Relaxed structures: amorphous Si25Ge20Sn13Te42

A learned potential made each cell by melting and quenching, and DFT then relaxed it at 0 K.

A cell of the glass, with its volume free (20 Ge, 25 Si, 13 Sn and 42 Te atoms), relaxed in r2SCAN+rVV10:
100
Lattice="14.4899 0 0 0 14.4899 0 0 0 14.4899" pbc="T T T"
Si 7.408 4.93 0.084
Te 2.883 11.805 0.1
Si 7.869 7.191 0.207
Ge 8.876 0.237 0.709
Te 3.36 4.288 0.692
Te 11.359 1.208 1.117
Te 10.197 7.52 1.08
Ge 13.547 12.07 1.07
Te 9.481 12.196 1.416
Te 13.966 6.045 1.558
Te 6.148 8.252 1.714
Si 11.689 13.332 1.936
Sn 10.72 4.705 2.072
Te 2.215 8.909 2.252
Sn 6.737 1.083 2.377
Te 7.818 4.028 2.396
Si 2.957 12.636 2.489
Ge 1.616 0.262 2.597
Sn 0.759 3.583 2.847
Te 5.5 12.638 3.061
Te 3.624 2.098 3.326
Ge 14.165 11.094 3.372
Ge 0.406 7.554 3.509
Sn 5.897 6.131 3.847
Ge 12.786 8.863 3.981
Ge 2.083 10.951 4.067
Te 8.928 9.71 4.26
Te 12.603 13.156 4.284
Te 8.875 0.759 4.401
Te 12.982 2.775 4.566
Te 2.029 5.626 4.638
Te 10.96 6.079 4.61
Te 1.223 14.08 5.346
Si 3.521 0.783 5.413
Sn 8.365 7.112 5.353
Ge 5.274 13.66 5.481
Te 4.647 8.34 5.622
Ge 10.524 11.27 5.836
Te 7.394 3.824 6.137
Sn 6.802 10.625 6.062
Si 14.253 1.52 6.34
Si 7.458 14.458 6.295
Ge 13.237 8.347 6.46
Sn 11.393 4.124 6.783
Ge 1.194 5.108 7.1
Te 4.049 12.063 7.186
Te 0.845 9.727 7.254
Ge 13.396 5.989 7.383
Si 3.364 1.706 7.498
Si 1.268 2.742 7.632
Te 8.788 12.735 7.556
Si 4.73 6.952 7.707
Te 12.376 0.628 7.783
Si 7.033 1.78 7.822
Te 11.156 9.383 7.803
Si 5.979 4.952 7.916
Ge 9.288 7.318 7.997
Si 5.062 2.901 8.523
Si 2.711 6.216 8.637
Te 7.642 9.478 8.658
Si 3.814 14.134 8.666
Ge 1.611 8.297 9.272
Te 9.062 1.915 9.355
Si 5.518 8.325 9.415
Si 13.612 5.887 9.794
Ge 0.538 2.477 9.894
Te 7.527 5.218 9.945
Te 6.01 14.25 9.867
Ge 12.695 1.798 10.186
Te 11.551 4.42 10.194
Te 3.591 9.786 10.279
Te 2.143 13.573 10.523
Si 4.055 2.88 10.63
Si 3.061 5.078 10.717
Te 11.767 12.454 10.68
Si 0.754 4.603 10.864
Te 14.087 8.053 11.084
Si 6.217 6.998 11.159
Si 2.216 1.536 11.277
Te 9.994 8.25 11.431
Ge 7.86 2.11 11.7
Sn 14.196 11.327 11.819
Sn 4.621 12.771 12.196
Ge 11.822 0.209 12.278
Si 5.562 2.588 12.37
Ge 4.273 6.432 12.388
Si 7.718 8.129 12.552
Te 8.668 14.242 12.592
Sn 10.264 10.978 12.902
Te 6.791 10.416 12.981
Sn 11.409 6.245 13.063
Te 9.324 3.878 13.206
Te 14.348 4.066 13.171
Te 14.28 13.789 13.541
Si 5.309 4.599 13.56
Te 4.882 0.695 13.925
Sn 4.225 8.992 13.923
Sn 1.918 1.672 14.018
Ge 1.462 6.094 14.098
Te 12.825 9.999 14.097

A cell of the glass, with its volume free (20 Ge, 25 Si, 13 Sn and 42 Te atoms), relaxed in r2SCAN+rVV10:
100
Lattice="14.5518 0 0 0 14.5518 0 0 0 14.5518" pbc="T T T"
Te 0.794 5.569 0.148
Te 2.934 2.152 0.279
Si 3.062 4.609 0.887
Te 7.925 11.018 1.469
Te 13.882 10.658 1.619
Te 11.365 14.494 1.643
Ge 12.884 8.205 1.682
Ge 11.052 11.599 1.736
Sn 9.196 1.996 1.79
Te 11.386 3.948 1.756
Te 3.262 12.143 1.908
Si 4.906 13.996 2.12
Te 0.512 0.09 2.476
Si 3.877 1.471 2.525
Ge 14.498 6.454 2.567
Te 6.223 7.533 2.723
Te 10.526 8.642 2.665
Sn 8.92 6.165 2.946
Si 3.508 4.768 3.196
Te 5.502 3.206 3.366
Si 12.88 0.614 3.564
Sn 5.834 10.371 3.618
Si 12.448 2.935 3.802
Te 1.748 7.881 3.794
Si 2.102 1.33 4.029
Ge 14.144 4.583 4.175
Te 6.149 13.87 4.398
Ge 1.823 3.668 4.524
Ge 4.131 6.719 4.464
Te 8.83 2.12 4.708
Sn 9.075 12.966 4.869
Te 1.076 11.285 5.085
Te 8.25 10.186 5.225
Ge 9.598 6.706 5.643
Si 11.018 2.88 5.663
Te 13.4 8.196 5.707
Si 12.915 14.215 5.747
Si 2.528 0.252 6.072
Si 13.308 5.698 6.138
Te 11.836 11.896 6.205
Ge 0.568 13.517 6.405
Te 4.502 9.167 6.515
Si 3.207 11.329 6.483
Ge 4.445 13.361 6.452
Si 11.087 5.038 6.576
Si 2.164 3.974 6.895
Te 10.944 8.514 7.049
Si 11.957 1.297 7.157
Sn 6.173 2.889 7.28
Te 4.274 5.248 7.412
Te 7.555 6.716 7.408
Te 8.267 13.796 7.581
Ge 2.4 1.809 7.867
Ge 0.131 4.829 7.909
Sn 7.059 9.792 7.907
Sn 1.193 8.396 8.126
Ge 13.374 2.714 8.548
Ge 2.023 10.993 8.528
Si 10.356 0.224 8.571
Si 12.748 11.736 8.679
Si 0.336 12.705 8.653
Ge 10.936 5.265 8.946
Sn 5.573 13.385 9.057
Te 4.511 1.595 9.371
Si 0.701 1.689 9.529
Si 8.665 5.629 9.473
Te 13.437 9.516 9.747
Te 7.558 3.378 10.007
Si 11.655 3.352 10.13
Ge 11.269 13.115 10.057
Ge 9.789 1.842 10.229
Ge 0.094 5.511 10.356
Te 3.868 11.097 10.37
Si 0.475 14.181 10.472
Sn 12.187 6.929 10.708
Sn 4.302 5.462 10.841
Te 2.013 7.328 10.865
Te 5.879 7.968 10.905
Te 9.863 8.907 10.983
Si 8.185 7.03 11.278
Te 1.403 3.301 11.416
Te 12.881 14.39 11.742
Te 7.431 11.513 11.833
Si 9.698 12.744 11.978
Te 2.308 14.308 12.179
Te 9.213 0.65 12.518
Te 11.858 4.204 12.467
Ge 2.379 11.72 12.501
Sn 0.477 9.677 13.375
Te 11.322 11.478 13.546
Te 8.562 6.037 13.551
Sn 14.097 2.807 13.806
Te 12.488 7.538 13.756
Ge 10.041 8.814 13.833
Te 5.034 5.152 13.961
Sn 6.134 7.863 14.238
Ge 4.118 11.216 14.166
Si 6.495 11.903 14.185
Te 3.141 8.797 14.455
Te 6.196 14.395 14.541

A cell of the glass, with its volume free (20 Ge, 25 Si, 13 Sn and 42 Te atoms), relaxed in r2SCAN+rVV10:
100
Lattice="14.3476 0 0 0 14.3476 0 0 0 14.3476" pbc="T T T"
Sn 10.365 1.053 0.095
Te 3.233 8.875 0.13
Te 14.054 8.814 0.226
Ge 5.819 8.338 0.423
Ge 5.806 14.165 0.44
Si 1.346 0.82 0.815
Ge 9.565 9.733 0.803
Sn 13.153 11.434 1.202
Te 4.011 12.44 1.652
Sn 8.518 5.129 1.827
Te 7.997 0.027 1.943
Si 13.981 1.987 1.886
Sn 11.49 5.604 1.864
Ge 4.813 3.021 2.261
Te 0.884 5.726 2.287
Sn 4.214 5.735 2.374
Si 2.487 14.22 2.596
Ge 11.32 9.806 2.762
Sn 7.334 2.686 2.854
Si 5.915 8.524 2.868
Te 12.768 0.183 3.178
Si 0.25 3.585 3.516
Te 7.1 10.636 3.457
Si 3.676 1.536 3.741
Te 10.741 3.31 3.819
Te 6.847 6.402 3.912
Te 3.64 8.67 3.887
Si 0.67 13.461 3.896
Te 0.406 10.918 4.011
Te 10.752 7.474 4.084
Ge 4.726 11.425 4.514
Si 2.083 2.888 4.78
Te 10.551 11.393 4.776
Si 12.805 4.126 4.953
Te 3.672 4.811 5.236
Si 12.722 6.469 5.416
Si 5.164 1.081 5.533
Te 0.551 7.651 5.51
Te 7.177 2.58 5.626
Te 6.473 13.294 5.591
Si 12.865 11.401 5.718
Si 0.901 14.002 6.181
Te 9.184 5.302 6.681
Si 1.699 1.767 6.77
Ge 4.757 10.092 6.876
Si 13.104 13.472 6.879
Te 11.322 0.908 7.069
Si 12.547 3.174 7.132
Te 2.241 12.141 7.24
Te 7.317 8.829 7.255
Si 3.297 5.945 7.488
Si 13.284 10.115 7.704
Te 3.998 1.513 7.786
Ge 12.216 6.468 7.756
Ge 3.164 8.385 7.948
Si 0.319 2.953 8.225
Te 5.597 4.929 8.306
Si 7.672 6.505 8.34
Te 11.181 8.808 8.336
Si 10.996 4.535 8.396
Si 0.812 8.884 8.539
Ge 6.712 13.745 8.455
Te 8.997 12.203 8.587
Si 1.589 4.898 8.766
Ge 14.323 6.677 8.921
Te 8.308 2.556 9.235
Te 12.916 12.273 9.157
Te 5.188 11.559 9.282
Si 7.461 10.37 9.369
Sn 1.463 12.974 9.989
Te 14.325 1.555 10.393
Te 4.338 8.188 10.368
Te 8.596 6.701 10.715
Sn 10.62 3.133 10.841
Ge 2.747 4.435 10.814
Sn 7.75 0.238 10.963
Te 0.762 9.91 10.964
Ge 10.785 10.602 11.14
Sn 5.361 5.283 11.238
Te 3.975 0.389 11.339
Te 13.239 6.111 11.312
Ge 8.505 9.324 11.343
Si 2.208 2.203 11.533
Te 10.585 0.183 11.679
Ge 2.363 8.123 12.102
Sn 6.603 2.651 12.158
Ge 1.316 5.823 12.308
Sn 12.256 8.677 12.458
Sn 3.193 12.217 13.006
Te 6.58 12.242 13.011
Te 9.042 3.507 13.528
Te 0.43 13.392 13.615
Ge 7.512 9.795 13.667
Te 10.718 11.667 13.704
Ge 2.485 2.472 13.895
Te 10.148 7.403 13.975
Te 12.977 3.142 14.184
Ge 4.94 2.249 14.323
Ge 1.013 4.445 14.346
Te 6.293 5.81 14.292

A cell of the glass, with its volume free (20 Ge, 25 Si, 13 Sn and 42 Te atoms), relaxed in r2SCAN+rVV10:
100
Lattice="14.3827 0 0 0 14.3827 0 0 0 14.3827" pbc="T T T"
Si 6.595 4.22 0.147
Te 5.423 0.726 0.638
Si 8.906 3.971 0.574
Si 0.494 7.43 0.827
Ge 14.087 9.814 0.93
Te 12.817 14.131 0.882
Te 7.473 11.769 0.978
Ge 4.36 7 1.149
Ge 11.394 6.912 1.152
Si 6.252 8.481 1.318
Si 13.934 2.029 1.387
Si 13.412 5.657 1.416
Si 1.895 1.944 1.647
Ge 0.651 12.579 1.615
Te 9.475 1.805 1.789
Si 5.106 4.835 1.9
Si 9.416 5.851 1.94
Te 3.405 11.17 2.007
Te 11.722 9.372 2.107
Ge 2.275 7.354 2.422
Si 7.737 7.301 2.642
Ge 5.88 10.449 2.636
Si 3.231 3.6 2.756
Te 1.782 0.094 3.388
Ge 1.902 9.55 3.526
Si 13.253 2.484 3.566
Si 10.939 2.746 3.641
Si 13.893 4.749 3.568
Sn 4.965 13.971 3.564
Si 6.383 5.747 3.724
Ge 1.878 5.311 3.8
Si 10.212 4.931 3.92
Te 8.142 13.874 4.057
Te 8.712 9.016 4.243
Te 11.972 12.504 4.449
Te 4.486 2.512 4.74
Sn 13.735 10.055 4.797
Te 12.234 6.09 5.047
Ge 6.293 10.114 5.075
Te 8.077 4.605 5.301
Te 5.018 7.092 5.379
Sn 13.602 0.609 5.543
Ge 3.137 9.615 5.729
Si 7.368 12.189 5.771
Te 10.701 1.817 6.01
Ge 2.931 5.498 6.054
Te 1.557 11.912 6.159
Sn 7.597 1.39 6.346
Te 1.265 7.595 6.55
Ge 2.661 1.267 6.588
Te 5.352 13.456 6.707
Si 11.189 11.764 6.81
Te 11.109 9.19 6.881
Sn 8.368 7.681 7.052
Te 0.638 3.183 7.221
Ge 8.986 12.224 7.575
Ge 14.264 10.529 7.81
Sn 11.876 4.165 7.981
Sn 4.071 11.104 8.03
Te 4.544 2.215 8.402
Te 9.071 0.224 8.731
Ge 7.294 4.065 8.75
Ge 2.925 4.604 8.661
Te 6.524 9.55 8.658
Te 12.706 12.653 8.658
Te 9.527 5.531 9.194
Ge 1.427 6.995 9.203
Te 5.325 6.072 9.388
Si 0.302 2.183 9.598
Te 13.223 6.457 9.646
Sn 12.385 9.278 9.615
Te 1.421 14.288 9.637
Ge 8.26 11.229 9.719
Te 1.78 9.669 9.797
Te 12.316 2.105 10.248
Si 3.681 0.77 10.344
Te 9.609 9.112 10.585
Te 4.852 12.959 10.574
Te 7.318 2.609 11.111
Sn 7.8 13.638 11.242
Te 1.657 3.732 11.263
Si 5.228 5.695 11.862
Si 3.482 2.211 12.214
Sn 12.841 13.275 12.249
Te 4.784 9.485 12.389
Sn 10.045 4.304 12.451
Ge 1.646 9.977 12.526
Si 5.457 3.487 12.555
Te 13.213 10.253 12.691
Te 1.367 7.183 12.794
Te 11.472 6.86 12.943
Te 7.449 6.264 13.03
Te 10.098 12.856 12.988
Si 3.952 7.199 13.169
Sn 10.146 9.883 13.329
Te 1.817 13.322 13.569
Ge 7.28 9.515 13.747
Sn 4.818 12.411 13.782
Te 13.159 3.783 14.086
Si 3.041 1.064 14.216

A cell of the glass, with its volume free (20 Ge, 25 Si, 13 Sn and 42 Te atoms), relaxed in r2SCAN+rVV10:
100
Lattice="14.4202 0 0 0 14.4202 0 0 0 14.4202" pbc="T T T"
Sn 8.135 1.856 0.094
Te 5.274 2.443 0.223
Si 1.346 4.031 0.239
Te 11.86 2.1 0.385
Te 2.47 12.435 0.36
Te 3.008 5.938 0.507
Te 6.398 12.764 0.533
Ge 8.741 4.527 0.596
Te 6.663 6.199 0.773
Si 14.032 4.95 1.501
Te 1.95 2.123 1.697
Te 9.873 10.843 1.669
Ge 10.211 6.192 1.863
Sn 6.81 10.118 1.911
Te 13.384 13.701 2.237
Si 12.833 3.193 2.489
Te 3.725 9.77 2.624
Sn 4.864 4.508 2.778
Te 8.812 0.961 2.93
Sn 0.257 11.094 2.953
Te 0.458 6.632 3.162
Te 3.666 14.029 3.187
Sn 10.647 13.111 3.411
Ge 14.152 1.514 3.841
Te 8.739 7.743 3.793
Te 11.083 4.442 3.865
Sn 11.969 7.551 3.902
Sn 4.07 7.306 4.129
Si 4.263 11.782 4.095
Te 6.793 11.901 4.348
Sn 6.351 0.453 4.582
Te 12.319 10.489 4.613
Te 7.194 4.063 5.025
Ge 9.744 2.309 5.325
Te 3.599 3.032 5.264
Te 0.844 12.399 5.565
Ge 2.223 0.77 5.734
Sn 0.656 4.025 5.671
Te 12.199 1.125 5.841
Ge 7.815 6.465 5.841
Te 1.932 8.28 5.931
Si 5.729 7.588 6.161
Si 3.239 11.774 6.181
Ge 10.6 13.192 6.286
Te 9.156 10.487 6.673
Te 12.636 7.437 6.86
Te 8.403 0.296 7.022
Ge 13.853 10.482 6.973
Ge 1.861 5.994 7.343
Te 4.117 13.808 7.38
Ge 12.864 4.837 7.511
Si 3.327 9.833 7.486
Sn 6.8 12.017 7.455
Sn 5.563 2.957 7.682
Ge 5.686 9.417 7.698
Te 4.546 5.916 7.796
Te 10.302 3.983 7.908
Si 9.101 6.194 7.877
Te 0.918 2.136 7.994
Te 12.633 12.545 8.277
Si 10.699 7.745 8.477
Si 9.785 9.832 8.977
Ge 3.132 2.652 9.398
Te 2.055 10.605 9.498
Ge 1.217 6.383 9.733
Si 7.815 6.435 9.83
Si 6.395 8.351 9.755
Ge 13.311 5.456 9.919
Ge 6.518 4.405 10.106
Ge 11.22 11.293 10.149
Ge 0.336 14.163 10.121
Te 7.044 12.352 10.422
Si 11.647 7.144 10.497
Si 7.923 9.959 10.463
Sn 9.757 13.672 10.456
Te 12.579 1.306 10.65
Ge 2.618 4.68 10.801
Ge 2.366 8.315 10.79
Si 4.718 7.813 11.309
Te 12.667 9.359 11.3
Te 8.261 2.807 11.432
Si 13.407 3.556 11.454
Si 9.555 6.589 11.506
Si 4.798 5.419 11.569
Te 2.297 1.249 11.732
Te 13.899 12.501 12.188
Si 1.194 3.497 12.339
Ge 3.965 12.06 12.431
Si 9.574 4.588 12.713
Si 1.626 11.246 12.678
Si 7.91 9.946 12.781
Si 11.833 4.032 13.123
Te 1.349 8.803 13.168
Te 5.255 9.542 13.222
Te 10.239 13.461 13.281
Te 9.437 8.135 13.552
Si 5.035 4.845 13.822
Si 8.557 11.836 14.105
Sn 0.432 0.233 14.19
Te 12.615 6.194 14.209

A cell of the glass, with its volume free (20 Ge, 25 Si, 13 Sn and 42 Te atoms), relaxed in r2SCAN+rVV10:
100
Lattice="14.4244 0 0 0 14.4244 0 0 0 14.4244" pbc="T T T"
Ge 2.558 4.52 0.116
Ge 6.297 6.734 0.134
Sn 9.891 12.455 0.514
Ge 6.871 1.613 0.694
Sn 13.827 11.84 0.672
Ge 9.69 8.08 1.185
Sn 3.157 9.979 1.265
Si 13.68 3.773 1.397
Te 7.789 10.134 1.543
Te 12.223 1.724 1.614
Te 12.734 6.071 1.641
Te 4.226 7.312 1.737
Te 0.323 9.183 1.917
Te 5.541 3.632 1.96
Te 5.565 13.866 1.974
Te 8.02 6.14 2.072
Te 1.25 13.837 2.267
Te 8.826 1.431 2.637
Sn 3.451 1.518 2.746
Te 11.779 12.448 2.905
Si 14.008 1.024 3.272
Te 0.738 3.348 3.439
Ge 10.471 8.238 3.6
Si 7.079 0.162 3.911
Sn 6.529 8 3.924
Sn 3.257 11.776 3.886
Si 12.118 6.488 4.063
Sn 7.227 3.856 4.245
Si 11.559 10.303 4.251
Ge 13.819 9.557 4.388
Te 7.777 12.296 4.844
Ge 1.045 11.105 5.149
Te 11.269 4.387 5.2
Te 5.11 5.696 5.218
Si 8.857 7.682 5.288
Si 13.218 0.286 5.398
Te 4.561 9.653 5.559
Si 9.002 5.346 5.703
Si 13.545 7.486 5.654
Te 10.719 0.703 5.834
Te 6.377 1.623 5.836
Te 1.582 6.879 5.8
Te 3.489 13.937 5.892
Ge 14.164 12.697 6.338
Ge 10.813 10.825 6.533
Si 9.618 12.931 6.525
Te 0.156 1.874 6.899
Sn 1.854 9.521 7.092
Si 9.398 8.935 7.214
Sn 5.595 11.822 7.253
Si 1.388 14.113 7.337
Ge 5.914 5.246 7.699
Ge 8.255 4.282 7.781
Si 12.77 11.398 7.817
Si 12.831 7.452 8
Ge 7.327 9.777 8.108
Te 3.712 3.799 8.223
Ge 14.02 9.47 8.632
Te 8.28 13.819 8.574
Sn 2.049 6.212 8.745
Si 10.587 7.694 8.794
Ge 9.362 2.179 8.874
Te 13.801 5.287 8.908
Te 5.808 7.639 9.107
Te 12.495 13.476 9.266
Te 3.373 10.572 9.402
Ge 9.189 5.827 9.497
Si 2.037 14.051 9.604
Te 4.578 14.29 9.634
Si 7.706 10.488 10.349
Te 7.287 2.567 10.638
Si 8.896 12.473 10.713
Te 1.093 1.676 10.761
Ge 1.489 12.012 10.797
Te 11.448 2.62 10.912
Si 7.43 6.742 10.921
Si 14.311 10.138 10.913
Sn 4.07 2.588 10.973
Ge 3.155 7.936 11.013
Si 10.649 8.546 11.003
Sn 5.513 11.802 11.205
Si 11.194 12.621 11.236
Si 10.467 4.908 11.327
Ge 12.007 10.425 11.613
Si 8.374 8.752 11.78
Te 12.063 6.745 12.08
Te 3.605 5.445 12.184
Te 0.945 8.503 12.493
Ge 6.539 5.027 12.601
Te 7.529 13.34 12.678
Sn 9.149 1.803 12.802
Te 4.839 9.691 13.046
Te 2.27 12.65 13.188
Te 11.881 14.014 13.208
Ge 0.973 0.772 13.445
Te 0.09 3.995 13.464
Te 9.284 4.704 13.551
Si 7.153 8.906 13.845
Te 3.419 1.873 14.181
Te 11.563 10.097 14.168
